Relaxed structures from a DFT study of B on Si's site next to N on Si's site in Si (Fd-3m)

They can include metastable forms and reference structures, such as a clean host or a free molecule. Learned potentials proposed many of the starting structures, and made any amorphous part.

A periodic cell (BNSi254, charge -1, net moment 1 μB), relaxed in DD-r2SCAN (8.5% exact exchange):
256
Lattice="-10.8755 10.8755 10.8755 10.8755 -10.8755 10.8755 10.8755 10.8755 -10.8755" pbc="T T T"
Si 10.878 8.16 -8.159
Si 9.518 6.8 -6.8
Si 5.445 5.436 -5.427
Si 8.153 8.158 -5.443
Si 5.439 10.874 -5.434
Si 9.52 4.077 -4.078
Si 14.954 4.082 -4.073
Si 6.794 6.802 -4.078
Si 12.235 6.791 -4.087
Si 9.509 9.517 -4.087
Si 6.8 12.236 -4.073
Si 5.445 2.727 -2.719
Si 16.317 2.721 -2.715
Si 2.724 5.438 -2.717
Si 8.15 5.433 -2.722
Si 13.591 5.445 -2.71
Si 10.86 8.142 -2.74
Si 5.43 8.158 -2.72
Si 8.163 10.873 -2.71
Si 5.439 13.599 -2.715
Si 9.518 1.355 -1.355
Si 6.795 4.077 -1.353
Si 12.235 4.068 -1.363
Si 4.072 6.8 -1.355
Si 9.506 6.788 -1.367
Si 6.785 9.517 -1.363
Si 12.209 9.492 -1.38
Si 4.074 12.238 -1.36
Si 10.878 -0.004 0.005
Si 2.714 2.716 -0.007
Si 8.153 2.712 0.003
Si 13.597 2.716 0.003
Si 5.43 5.435 0.003
Si 10.86 5.415 -0.012
Si 8.133 8.142 -0.012
Si 2.713 8.16 0.005
Si 13.56 8.167 0.012
Si 10.885 10.842 0.012
Si 5.433 10.879 0.003
Si 2.713 13.612 -0.016
Si 17.678 1.362 1.349
Si 12.209 6.775 1.337
Si 9.493 9.492 1.337
Si 4.08 14.961 1.349
Si 1.35 1.367 1.357
Si 6.792 1.352 1.359
Si 12.237 1.356 1.365
Si 4.069 4.074 1.359
Si 9.509 4.068 1.362
Si 14.951 4.083 1.363
Si 1.349 6.798 1.361
Si 6.785 6.792 1.362
Si 4.073 9.52 1.365
Si 1.354 12.242 1.353
Si 6.8 12.233 1.363
Si 1.358 17.673 1.353
Si 2.721 0.003 2.715
Si 8.155 -0.006 2.72
Si 13.596 -0.005 2.724
Si 19.031 0 2.715
Si -0.019 2.736 2.715
Si 5.438 2.721 2.719
Si 10.875 2.716 2.725
Si 16.315 2.72 2.717
Si 2.712 5.438 2.72
Si 8.162 5.445 2.719
Si 13.587 5.446 2.715
Si -0.012 8.159 2.721
Si 5.433 8.158 2.725
Si 10.885 8.167 2.687
Si 2.712 10.878 2.724
Si 8.164 10.869 2.715
Si -0.01 13.592 2.717
Si 5.438 13.597 2.717
Si -2.72 16.313 2.726
Si 2.718 16.313 2.715
Si 1.362 -1.356 4.076
Si 6.803 -1.371 4.082
Si 12.225 -1.363 4.088
Si 17.667 -1.361 4.072
Si -1.363 1.363 4.077
Si 4.079 1.361 4.08
Si 9.512 1.356 4.084
Si 14.954 1.36 4.082
Si 1.346 4.085 4.082
Si 6.8 4.082 4.081
Si 12.235 4.083 4.078
Si -1.39 6.822 4.087
Si 4.074 6.794 4.084
Si 9.53 6.813 4.07
Si 1.354 9.507 4.088
Si 6.8 9.518 4.078
Si -1.374 12.236 4.081
Si 4.078 12.237 4.082
Si -4.084 14.95 4.082
Si 1.357 14.95 4.072
Si 5.441 -5.436 5.442
Si 2.721 -2.718 5.436
Si 8.165 -2.736 5.442
Si 13.589 -2.728 5.437
Si 0 0.004 5.436
Si 5.44 -0.004 5.441
Si -2.718 2.723 5.442
Si 2.714 2.722 5.441
Si 8.157 2.721 5.444
Si 13.589 2.72 5.443
Si -0.018 5.448 5.442
Si 5.439 5.44 5.444
Si 10.882 5.456 5.432
Si -2.768 8.197 5.426
Si 8.173 8.165 5.432
Si -0.01 10.872 5.437
Si 5.438 10.872 5.443
Si -2.722 13.603 5.448
Si 2.716 13.596 5.442
Si 0 16.31 5.433
Si 10.857 -0.005 5.457
Si 2.713 8.139 5.457
Si 12.252 6.884 6.714
Si 9.601 9.534 6.714
Si 6.794 -4.073 6.81
Si 12.231 -4.09 6.799
Si 4.075 -1.358 6.803
Si 9.484 -1.359 6.83
Si 14.945 -1.361 6.795
Si 1.36 1.357 6.803
Si 6.793 1.36 6.807
Si 12.222 1.362 6.806
Si -1.356 4.076 6.81
Si 4.078 4.075 6.807
Si 9.52 4.09 6.797
Si 14.953 4.087 6.796
Si -4.083 6.808 6.795
Si 1.359 6.766 6.83
Si 6.808 6.802 6.797
Si -1.372 9.513 6.799
Si 4.08 9.504 6.806
Si -4.084 12.237 6.795
Si 1.356 12.227 6.795
Si 6.804 12.235 6.796
Si -6.796 14.95 6.795
Si 13.591 5.489 8.108
Si -5.453 8.197 8.111
Si 10.888 8.171 8.132
Si 8.206 10.873 8.108
Si 8.16 -5.44 8.156
Si 5.429 -2.711 8.176
Si 10.865 -2.725 8.16
Si 2.712 -0.006 8.166
Si 8.105 -0.002 8.209
Si 13.588 0 8.158
Si 0.007 2.711 8.176
Si 5.433 2.715 8.167
Si 10.858 2.722 8.168
Si -2.722 5.442 8.156
Si 2.715 5.387 8.209
Si 8.154 5.436 8.163
Si -0.007 8.148 8.16
Si 5.439 8.14 8.168
Si -2.72 10.881 8.158
Si 2.717 10.87 8.158
Si 0 13.588 8.156
Si 6.794 -6.786 9.523
Si 12.231 -6.798 9.506
Si 4.067 -4.063 9.533
Si 9.496 -4.069 9.527
Si 12.225 -1.36 9.518
Si -1.345 1.349 9.533
Si 4.073 1.356 9.529
Si 9.486 1.366 9.543
Si -4.068 4.077 9.523
Si 6.792 4.075 9.528
Si 12.234 4.109 9.487
Si -6.791 6.822 9.489
Si -1.351 6.778 9.527
Si 4.084 6.768 9.543
Si 9.524 6.806 9.499
Si -4.08 9.513 9.506
Si 1.358 9.508 9.518
Si 6.827 9.516 9.487
Si -6.798 12.236 9.505
Si 4.081 12.232 9.515
Si 6.711 -1.341 9.604
Si 1.376 3.993 9.604
Si 8.165 -8.154 10.861
Si 5.429 -5.42 10.885
Si 10.865 -5.437 10.871
Si 8.129 -2.705 10.891
Si 10.863 0.001 10.879
Si -2.702 2.711 10.885
Si 8.108 2.705 10.917
Si -5.436 5.447 10.861
Si 0.013 5.412 10.891
Si 5.423 5.39 10.917
Si 10.868 5.439 10.868
Si -2.719 8.147 10.871
Si 2.718 8.146 10.879
Si -8.157 8.159 10.866
Si 8.156 8.15 10.868
Si -5.442 10.872 10.868
Si 5.454 10.87 10.86
Si 5.304 0.013 11.005
Si 2.731 2.586 11.005
Si 9.484 -6.766 12.237
Si 9.499 -1.35 12.246
Si 9.504 4.078 12.234
Si -4.049 6.766 12.237
Si 1.368 6.781 12.247
Si 6.796 6.786 12.234
Si -6.791 9.507 12.233
Si -1.36 9.507 12.236
Si 4.085 9.512 12.228
Si 9.515 9.515 12.228
Si 6.711 -3.992 12.255
Si 6.718 1.38 12.313
Si -1.274 3.993 12.255
Si 4.097 4.001 12.313
Si 3.732 -1.21 12.386
Si 1.508 1.014 12.386
N 2.381 -0.337 13.259
Si 8.105 -5.387 13.594
Si 5.304 -2.591 13.609
Si 8.128 0.004 13.6
Si 0.126 2.586 13.609
Si -2.669 5.387 13.593
Si 2.722 5.411 13.6
Si -5.421 8.139 13.591
Si 0.001 8.146 13.597
Si 5.434 8.148 13.593
Si 5.344 2.626 13.791
Si 1.508 -1.21 14.61
Si 6.793 -6.789 14.956
Si 4.074 -4.067 14.952
Si 6.718 -1.283 14.976
Si -1.349 1.356 14.952
Si 1.435 4 14.976
Si -4.071 4.075 14.956
Si -6.795 6.794 14.952
Si -1.336 6.768 14.962
Si 4.078 6.784 14.956
B 4.368 1.65 15.246
Si 2.731 -2.591 16.182
Si 0.127 0.013 16.182
Si 5.344 0.195 16.222
Si 2.913 2.626 16.222
Si 5.433 -5.429 16.311
Si -2.711 2.715 16.311
Si 0.039 5.39 16.301
Si 4.097 -1.283 17.596
Si 1.435 1.38 17.597
Si -1.35 4.075 17.671
Si 2.722 0.004 19.007
Si 0.039 2.705 18.986
Si 1.368 -1.35 20.377
Si -1.336 1.366 20.364
Si 0.001 0 21.742

A periodic cell (BNSi254), relaxed in r2SCAN:
256
Lattice="-10.8885 10.8885 10.8885 10.8885 -10.8885 10.8885 10.8885 10.8885 -10.8885" pbc="T T T"
Si 9.526 9.523 -9.524
Si 8.167 10.887 -8.161
Si 14.966 6.808 -6.807
Si 6.822 9.524 -6.786
Si 12.245 9.524 -6.803
Si 10.889 5.45 -5.431
Si 8.195 8.166 -5.414
Si 5.455 10.892 -5.436
Si 9.523 4.083 -4.083
Si 14.973 4.092 -4.074
Si 6.814 6.801 -4.08
Si 12.257 6.814 -4.065
Si 4.087 9.53 -4.081
Si 6.821 12.253 -4.072
Si 9.576 9.525 -4.034
Si 5.444 13.64 -2.751
Si 10.889 2.735 -2.715
Si 2.722 5.441 -2.724
Si 8.183 5.453 -2.712
Si 13.618 5.461 -2.704
Si 5.45 8.166 -2.722
Si 2.724 10.893 -2.723
Si 8.194 10.892 -2.698
Si 10.97 8.184 -2.637
Si 4.087 1.361 -1.362
Si 14.966 1.359 -1.358
Si 20.415 1.354 -1.354
Si 1.367 4.083 -1.354
Si 6.814 4.086 -1.365
Si 12.257 4.101 -1.351
Si 17.706 4.062 -1.373
Si 4.087 6.804 -1.361
Si 1.363 9.533 -1.358
Si 6.812 9.529 -1.359
Si 4.086 12.268 -1.377
Si 1.361 20.412 -1.362
Si 9.552 6.819 -1.347
Si 5.453 0.007 0
Si 16.332 -0.001 0.001
Si 2.728 2.72 0.003
Si 13.611 2.727 0.004
Si 19.057 2.714 0.005
Si 8.195 2.752 0.001
Si 0.008 5.442 0.005
Si 5.45 5.444 0
Si 10.97 5.528 0.018
Si 2.723 8.167 0.001
Si 8.174 8.172 0.006
Si -0.004 10.889 0.004
Si 5.444 10.895 -0.008
Si 2.719 13.619 -0.011
Si 2.715 19.046 0
Si 0.002 21.771 0.003
Si 4.083 -1.36 1.359
Si 9.526 -1.358 1.357
Si 14.971 -1.364 1.362
Si 1.359 1.363 1.363
Si 6.822 1.38 1.359
Si 12.245 1.363 1.359
Si 17.691 1.359 1.367
Si 4.087 4.085 1.364
Si 9.576 4.132 1.359
Si 14.976 4.091 1.357
Si 1.363 6.808 1.367
Si 6.812 6.807 1.363
Si 12.38 6.929 1.377
Si 4.086 9.528 1.362
Si 9.538 9.532 1.366
Si 6.807 12.25 1.358
Si 1.36 12.254 1.359
Si 4.081 14.973 1.357
Si 1.342 17.677 1.358
Si 5.444 -2.722 2.721
Si 16.342 -2.722 2.73
Si 2.721 0.001 2.724
Si 8.168 0.005 2.721
Si 13.61 0.002 2.723
Si -0.005 2.727 2.726
Si 5.455 2.73 2.726
Si 10.89 2.729 2.724
Si 16.329 2.727 2.723
Si 2.723 5.443 2.727
Si 8.193 5.468 2.727
Si 13.611 5.453 2.722
Si -0.005 8.17 2.723
Si 5.444 8.158 2.73
Si 10.95 8.24 2.731
Si 2.72 10.889 2.723
Si 8.167 10.889 2.723
Si -0.007 13.609 2.724
Si 5.441 13.608 2.717
Si 2.717 16.332 2.721
Si -0.008 19.044 2.726
Si 9.527 -4.077 4.077
Si 14.975 -4.085 4.084
Si 6.803 -1.356 4.082
Si 12.247 -1.359 4.086
Si -1.365 1.365 4.089
Si 4.086 1.365 4.085
Si 9.524 1.366 4.088
Si 14.974 1.362 4.088
Si 1.357 4.087 4.089
Si 6.821 4.094 4.088
Si 12.252 4.089 4.082
Si -1.379 6.814 4.077
Si 4.086 6.789 4.102
Si 9.572 6.841 4.073
Si 1.359 9.525 4.088
Si 6.807 9.524 4.084
Si -1.367 12.248 4.082
Si 4.081 12.252 4.086
Si 9.509 12.262 4.096
Si 1.356 14.975 4.087
Si 6.799 14.972 4.077
Si -1.372 17.678 4.088
Si 2.722 -2.719 5.449
Si 8.168 -2.718 5.436
Si 13.616 -2.719 5.443
Si 5.441 0 5.449
Si 10.883 0.003 5.45
Si -2.728 2.734 5.444
Si 13.609 2.729 5.443
Si -0.012 5.45 5.444
Si 10.892 5.452 5.441
Si -2.806 8.184 5.363
Si 8.174 8.162 5.441
Si -0.007 10.89 5.443
Si 5.441 10.883 5.443
Si -2.73 13.607 5.441
Si 2.719 13.616 5.45
Si -5.44 16.325 5.441
Si 5.44 16.331 5.436
Si 10.881 -5.428 5.452
Si 0.001 0.001 5.452
Si 2.721 2.721 5.452
Si 8.16 2.721 5.457
Si 5.444 5.415 5.474
Si 2.719 8.155 5.453
Si 8.15 13.618 5.452
Si 6.817 -4.095 6.785
Si 12.256 -4.077 6.806
Si 4.088 -1.365 6.814
Si 9.519 -1.362 6.814
Si 1.363 1.359 6.811
Si 6.796 1.354 6.824
Si 12.246 1.366 6.809
Si -1.361 4.083 6.81
Si 9.528 4.087 6.805
Si 14.974 4.132 6.757
Si -4.097 6.819 6.781
Si 1.357 6.789 6.816
Si 6.81 6.796 6.809
Si 12.26 6.841 6.762
Si -1.41 9.525 6.757
Si 4.08 9.523 6.807
Si 9.532 9.525 6.801
Si -4.119 12.239 6.762
Si 6.799 12.243 6.806
Si 1.356 12.253 6.81
Si -6.803 14.967 6.801
Si 4.086 4.034 6.855
Si 5.465 -2.743 8.146
Si -2.731 5.453 8.15
Si 13.607 5.468 8.139
Si -0.03 8.166 8.138
Si -2.746 10.893 8.14
Si 10.881 -8.159 8.183
Si 8.172 -5.45 8.161
Si 10.897 -2.718 8.165
Si 2.723 -0.001 8.176
Si 8.149 -0.007 8.184
Si 0.003 2.719 8.175
Si 10.876 2.722 8.173
Si 2.718 5.417 8.19
Si 8.157 5.427 8.176
Si -5.45 8.172 8.159
Si 5.444 8.161 8.166
Si 10.892 8.162 8.159
Si -8.167 10.889 8.166
Si 2.717 10.887 8.166
Si 8.169 10.888 8.164
Si -5.44 13.607 8.159
Si 5.44 13.602 8.165
Si 5.427 2.641 8.251
Si 4.117 -4.072 9.54
Si 9.548 -4.095 9.516
Si 6.794 -1.394 9.54
Si 9.51 1.354 9.537
Si -4.079 4.086 9.519
Si 6.792 4.059 9.541
Si 12.246 4.094 9.512
Si -6.807 6.807 9.521
Si -1.364 6.801 9.519
Si 4.081 6.798 9.529
Si 9.525 6.796 9.523
Si -4.084 9.529 9.521
Si 1.342 9.524 9.511
Si 6.806 9.523 9.527
Si -1.372 12.254 9.512
Si -1.317 1.35 9.564
Si 1.372 4.039 9.564
Si 1.491 -1.346 9.652
Si 4.068 1.231 9.652
Si 5.466 -5.465 10.868
Si 8.187 -2.743 10.868
Si 8.082 2.641 10.906
Si -2.714 2.719 10.885
Si -5.444 5.443 10.883
Si 0.004 5.436 10.885
Si 5.439 5.436 10.894
Si 10.859 5.415 10.889
Si -2.721 8.166 10.883
Si 2.715 8.166 10.88
Si 8.167 8.16 10.889
Si -0.008 10.892 10.878
Si 3.061 -2.571 11.04
Si 5.293 -0.339 11.04
Si 0.061 0.009 10.963
Si 2.713 2.661 10.963
N 4.391 -1.669 11.942
Si 9.519 -6.797 12.249
Si 6.794 -4.071 12.217
Si 9.519 -1.365 12.246
Si 9.479 4.034 12.248
Si -1.356 4.078 12.247
Si -4.082 6.804 12.246
Si 1.361 6.804 12.246
Si 6.682 1.231 12.265
Si 4.079 4.073 12.254
Si 6.804 6.798 12.252
Si 1.44 1.282 12.421
Si 5.293 -2.571 13.272
Si 8.149 -5.427 13.603
Si 8.158 0 13.61
Si -0.006 2.728 13.642
Si 5.37 2.661 13.62
Si -2.719 5.441 13.61
Si 2.721 5.443 13.612
Si 8.143 5.417 13.615
Si 0.002 8.169 13.605
B 2.386 0.337 13.948
Si 4.068 -3.959 14.842
Si 6.682 -1.345 14.842
Si 1.44 -1.19 14.894
Si 3.912 1.283 14.894
Si 6.796 -6.788 14.965
Si 6.77 4.039 14.961
Si 1.349 4.102 14.984
Si 5.427 -5.36 16.252
Si 2.714 -2.648 16.272
Si -0.006 0.031 16.339
Si 5.37 0.009 16.272
Si 2.691 2.728 16.339
Si 4.079 -1.357 17.684
Si 1.349 1.373 17.713
Si -1.359 4.081 17.692

A periodic cell (BNSi254, charge -1, net moment 1 μB), relaxed in r2SCAN:
256
Lattice="-10.8885 10.8885 10.8885 10.8885 -10.8885 10.8885 10.8885 10.8885 -10.8885" pbc="T T T"
Si 10.89 8.169 -8.169
Si 9.529 6.807 -6.808
Si 5.451 5.443 -5.434
Si 8.162 8.168 -5.449
Si 5.445 10.887 -5.441
Si 9.531 4.082 -4.083
Si 14.972 4.087 -4.078
Si 6.803 6.81 -4.083
Si 12.249 6.8 -4.092
Si 9.52 9.528 -4.092
Si 6.808 12.251 -4.078
Si 5.451 2.731 -2.721
Si 16.336 2.724 -2.719
Si 2.726 5.444 -2.721
Si 8.16 5.439 -2.725
Si 13.607 5.451 -2.713
Si 5.436 8.168 -2.723
Si 10.873 8.152 -2.743
Si 8.172 10.886 -2.713
Si 5.445 13.615 -2.719
Si 9.529 1.357 -1.357
Si 6.803 4.082 -1.354
Si 12.249 4.073 -1.365
Si 4.077 6.808 -1.357
Si 9.517 6.796 -1.368
Si 6.794 9.528 -1.365
Si 12.224 9.503 -1.381
Si 4.079 12.253 -1.362
Si 10.89 -0.004 0.005
Si 2.717 2.719 -0.007
Si 8.162 2.715 0.003
Si 13.613 2.719 0.003
Si 5.436 5.441 0.003
Si 10.873 5.422 -0.012
Si 2.717 8.169 0.005
Si 8.143 8.152 -0.012
Si 13.576 8.177 0.012
Si 5.44 10.892 0.003
Si 10.898 10.855 0.012
Si 2.716 13.628 -0.016
Si 12.224 6.784 1.339
Si 9.505 9.503 1.339
Si 1.351 1.368 1.359
Si 6.8 1.353 1.361
Si 12.252 1.358 1.366
Si 17.699 1.364 1.351
Si 4.074 4.079 1.361
Si 9.52 4.073 1.364
Si 14.968 4.087 1.364
Si 1.351 6.806 1.362
Si 6.794 6.8 1.364
Si 4.078 9.531 1.366
Si 6.808 12.248 1.364
Si 1.356 12.257 1.354
Si 4.085 14.978 1.351
Si 1.359 17.694 1.354
Si 2.724 0.003 2.719
Si 8.165 -0.006 2.724
Si 13.612 -0.005 2.727
Si 19.053 0 2.718
Si -0.019 2.739 2.719
Si 5.445 2.724 2.722
Si 10.888 2.719 2.728
Si 16.334 2.723 2.72
Si 2.715 5.444 2.724
Si 8.172 5.451 2.722
Si 13.603 5.453 2.718
Si -0.012 8.169 2.724
Si 5.44 8.168 2.728
Si 10.898 8.177 2.691
Si 2.716 10.891 2.727
Si 8.174 10.883 2.718
Si -0.01 13.608 2.72
Si 5.444 13.614 2.72
Si -2.724 16.332 2.729
Si 2.721 16.333 2.718
Si 1.363 -1.358 4.081
Si 6.811 -1.373 4.087
Si 12.24 -1.365 4.092
Si 17.688 -1.363 4.077
Si -1.365 1.364 4.082
Si 4.084 1.363 4.085
Si 9.523 1.358 4.088
Si 14.972 1.361 4.087
Si 1.348 4.09 4.087
Si 6.808 4.087 4.086
Si 12.25 4.087 4.083
Si -1.391 6.83 4.092
Si 4.079 6.803 4.088
Si 9.542 6.821 4.075
Si 1.356 9.519 4.092
Si 6.808 9.529 4.083
Si -1.375 12.25 4.085
Si 4.082 12.251 4.087
Si -4.089 14.967 4.088
Si 1.358 14.968 4.077
Si 5.448 -5.443 5.448
Si 2.725 -2.721 5.443
Si 8.175 -2.739 5.449
Si 13.606 -2.731 5.443
Si 0 0.004 5.443
Si 5.446 -0.004 5.447
Si -2.722 2.727 5.448
Si 2.717 2.725 5.447
Si 13.606 2.723 5.449
Si -0.018 5.454 5.449
Si 10.895 5.462 5.439
Si -2.771 8.206 5.432
Si 8.183 8.175 5.439
Si -0.01 10.885 5.443
Si 5.444 10.885 5.449
Si 2.719 13.613 5.448
Si 0 16.33 5.439
Si 10.87 -0.005 5.463
Si 8.167 2.724 5.451
Si 5.445 5.446 5.451
Si 2.716 8.149 5.463
Si -2.724 13.619 5.454
Si 12.267 6.891 6.722
Si 9.612 9.546 6.722
Si 6.802 -4.078 6.819
Si 12.245 -4.094 6.806
Si 4.08 -1.36 6.811
Si 9.496 -1.361 6.838
Si 14.963 -1.363 6.803
Si 1.361 1.359 6.811
Si 6.801 1.362 6.815
Si 12.237 1.364 6.814
Si -1.357 4.081 6.818
Si 4.083 4.08 6.815
Si 9.531 4.095 6.805
Si 14.971 4.091 6.804
Si -4.088 6.816 6.803
Si 1.36 6.775 6.838
Si 6.816 6.81 6.805
Si -1.374 9.524 6.806
Si 4.084 9.516 6.814
Si 1.358 12.242 6.803
Si -4.089 12.253 6.803
Si 6.813 12.25 6.804
Si -6.803 14.967 6.803
Si 13.607 5.495 8.118
Si -5.459 8.206 8.12
Si 10.901 8.18 8.142
Si 8.216 10.886 8.118
Si 8.169 -5.446 8.166
Si 5.436 -2.714 8.186
Si 10.878 -2.728 8.169
Si 2.715 -0.006 8.176
Si 8.115 -0.002 8.219
Si 13.604 0 8.168
Si 0.007 2.715 8.186
Si 5.439 2.718 8.177
Si 10.871 2.725 8.178
Si -2.725 5.448 8.166
Si 2.719 5.394 8.219
Si 8.163 5.443 8.172
Si 5.446 8.15 8.178
Si -0.007 8.157 8.169
Si -2.724 10.894 8.168
Si 2.721 10.883 8.168
Si 0 13.604 8.165
Si 6.802 -6.794 9.534
Si 12.245 -6.806 9.518
Si 4.072 -4.067 9.545
Si 9.508 -4.074 9.538
Si 12.24 -1.362 9.529
Si -1.347 1.351 9.545
Si 4.078 1.357 9.541
Si -4.073 4.081 9.534
Si 6.8 4.079 9.54
Si 12.249 4.114 9.498
Si -6.8 6.83 9.5
Si -1.353 6.787 9.538
Si 9.535 6.814 9.51
Si -4.085 9.524 9.518
Si 1.359 9.519 9.53
Si 6.835 9.528 9.499
Si -6.806 12.25 9.516
Si 4.085 12.247 9.526
Si 6.719 -1.343 9.615
Si 9.497 1.368 9.554
Si 1.378 3.998 9.615
Si 4.089 6.776 9.554
Si 8.175 -8.163 10.874
Si 5.436 -5.426 10.898
Si 10.878 -5.443 10.884
Si 8.139 -2.708 10.904
Si 10.876 0.001 10.892
Si -2.705 2.715 10.898
Si 8.118 2.708 10.93
Si 0.013 5.418 10.904
Si 5.429 5.397 10.93
Si 10.881 5.445 10.881
Si -5.442 5.454 10.873
Si -8.167 8.168 10.879
Si -2.722 8.157 10.884
Si 2.721 8.155 10.892
Si 8.166 8.16 10.881
Si -5.448 10.885 10.882
Si 5.46 10.884 10.873
Si 5.311 0.012 11.017
Si 2.733 2.59 11.017
Si 9.515 4.082 12.248
Si 6.803 6.794 12.248
Si -6.799 9.519 12.247
Si 4.089 9.524 12.243
Si 9.526 9.527 12.243
Si 9.496 -6.775 12.251
Si 6.719 -3.997 12.269
Si 9.51 -1.351 12.261
Si 6.727 1.38 12.327
Si -1.276 3.998 12.269
Si 4.101 4.006 12.327
Si -4.054 6.775 12.251
Si 1.37 6.79 12.261
Si -1.362 9.519 12.251
Si 3.738 -1.212 12.4
Si 1.509 1.018 12.4
N 2.387 -0.334 13.278
Si 8.115 -5.394 13.61
Si 5.311 -2.595 13.624
Si 8.138 0.004 13.616
Si 0.126 2.59 13.624
Si -2.673 5.394 13.61
Si 2.725 5.417 13.616
Si -5.428 8.149 13.607
Si 0.001 8.155 13.613
Si 5.44 8.158 13.609
Si 5.35 2.629 13.805
Si 1.509 -1.212 14.63
Si 6.801 -6.797 14.974
Si 4.079 -4.071 14.97
Si 6.727 -1.285 14.993
Si -1.35 1.357 14.97
Si 1.436 4.006 14.993
Si -4.076 4.08 14.974
Si -6.803 6.803 14.97
Si -1.337 6.776 14.98
Si 4.082 6.793 14.974
B 4.38 1.658 15.271
Si 2.733 -2.595 16.202
Si 0.126 0.012 16.202
Si 5.35 0.193 16.241
Si 2.914 2.629 16.241
Si 5.439 -5.435 16.331
Si -2.714 2.718 16.331
Si 0.039 5.397 16.321
Si 4.101 -1.285 17.618
Si 1.436 1.38 17.618
Si -1.352 4.079 17.692
Si 2.725 0.004 19.03
Si 0.039 2.708 19.009
Si 1.37 -1.351 20.402
Si -1.337 1.368 20.389
Si 0.001 0 21.768
